Relaxed structures from a DFT study of these cases:
- the reaction O-H* + SiMe3Cl → O-SiMe3* + HCl (SiMe3Cl = chlorotrimethylsilane) on methylated amorphous SiO2 (a model of SiOCH), with 2.8 Si-CH3 and 1.4 OH per nm²
- chlorotrimethylsilane adsorbed on methylated amorphous SiO2 (a model of SiOCH), with 2.8 Si-CH3 and 1.4 OH per nm²

They can include metastable forms and reference structures, such as a clean host or a free molecule. Learned potentials proposed many of the starting structures, and made any amorphous part.

A slab (C7ClH29O56Si30), relaxed in r2SCAN+rVV10 with the first 34 atoms held:
123
Lattice="12.0481 0 0 -0.1842 12.0409 0 0 0 30" pbc="T T F"
H 6.495 8.504 6
H 1.397 2.37 6.221
H 5.891 4.253 6.189
H 11.44 11.547 6.236
O 0.269 11.59 6.618
O 0.771 2.226 6.933
O 8.161 3.645 7.092
H 10.634 4.226 7.212
Si 6.606 3.958 7.436
Si 6.571 8.685 7.449
Si 0.771 0.764 7.654
O 7.192 10.182 7.744
H 2.94 4.14 7.884
Si 9.444 3.98 8.027
O 5.941 2.668 8.148
O 7.549 7.546 8.092
O 5.076 8.57 8.086
O 2.237 0.405 8.21
O 6.488 5.182 8.481
O 9.145 0.083 8.704
O 11.695 0.874 8.784
O 9.067 5.368 8.81
O 3.884 10.753 8.875
O 9.703 2.679 8.951
Si 7.654 6.183 8.968
Si 7.948 10.878 9
Si 3.326 0.06 9.346
Si 10.2 1.178 9.301
Si 4.285 9.267 9.312
O 8.806 9.659 9.647
O 2.968 8.441 9.835
O 6.863 11.426 10.101
O 5.329 9.28 10.562
O 2.308 11.819 10.685
Si 3.015 4.298 9.33
O 3.016 5.892 9.468
O 4.474 1.163 9.663
Si 5.366 2.515 9.669
O 4.381 3.743 9.991
O 1.799 3.597 10.145
O 7.304 6.465 10.515
Si 2.849 7.023 10.579
O 6.539 2.635 10.803
O 10.323 1.085 10.903
Si 9.196 9.486 11.217
O 1.404 6.786 11.281
O 11.726 3.253 11.54
O 10.67 10.035 11.498
O 4.131 7.035 11.586
Si 1.296 3.309 11.66
O 9.015 7.971 11.721
Si 7.089 11.473 11.715
Si 10.468 2.324 11.934
O 9.043 3.154 11.882
Si 7.672 7.093 11.95
Si 4.968 8.403 11.919
Si 7.576 2.417 12.033
Si 2.004 0.289 12.133
O 7.934 0.853 12.051
O 8.167 10.353 12.1
O 1.967 1.925 12.21
O 0.314 11.83 12.333
O 6.407 7.964 12.518
O 1.682 4.567 12.639
Si 1.15 6.113 12.742
O 5.859 11.29 12.748
Si 11.436 10.606 12.799
O 3.987 9.259 12.87
O 7.998 5.96 13.028
O 11.688 6.121 13.341
O 0.28 9.352 13.29
O 2.731 11.613 13.265
O 10.771 1.807 13.42
O 7.048 2.763 13.528
H 9.218 3.89 13.72
O 1.927 7.152 13.734
O 10.431 11.244 13.919
Si 3.352 10.278 13.964
Si 1.137 8.463 14.343
Si 5.956 11.264 14.414
Si 10.308 0.706 14.518
O 9.165 4.269 14.608
Si 8.498 5.763 14.567
H 7.059 9.136 14.695
H 8.271 10.408 14.738
O 8.75 1.014 14.79
O 6.203 0.747 14.945
H 3.598 1.901 14.921
Si 7.368 1.877 14.899
Si 11.297 6.469 14.924
O 2.278 9.466 14.874
H 1.98 2.618 14.997
O 9.707 6.796 14.954
O 4.524 10.729 14.955
C 7.264 10.147 15.052
H 6.229 5.445 15.425
O 0.059 7.838 15.375
C 2.923 2.501 15.536
H 3.364 3.497 15.648
H 11.429 4.146 15.733
C 7.094 6.042 15.718
H 6.804 7.094 15.676
O 11.073 0.935 15.914
H 0.883 5.044 16.028
C 11.839 5.108 16.037
H 11.902 0.478 16.114
H 7.224 10.14 16.144
C 7.264 2.783 16.49
H 6.345 3.365 16.564
H 8.117 3.43 16.664
H 7.349 5.809 16.752
Cl 1.646 11.851 16.842
H 11.533 5.306 17.067
Si 2.659 1.713 17.193
H 7.236 2.024 17.277
H 4.928 0.815 17.453
H 0.459 2.688 17.728
C 4.25 1.385 18.09
C 1.426 2.632 18.233
H 4.744 2.322 18.363
H 1.768 3.653 18.422
H 4.073 0.816 19.005
H 1.28 2.138 19.195
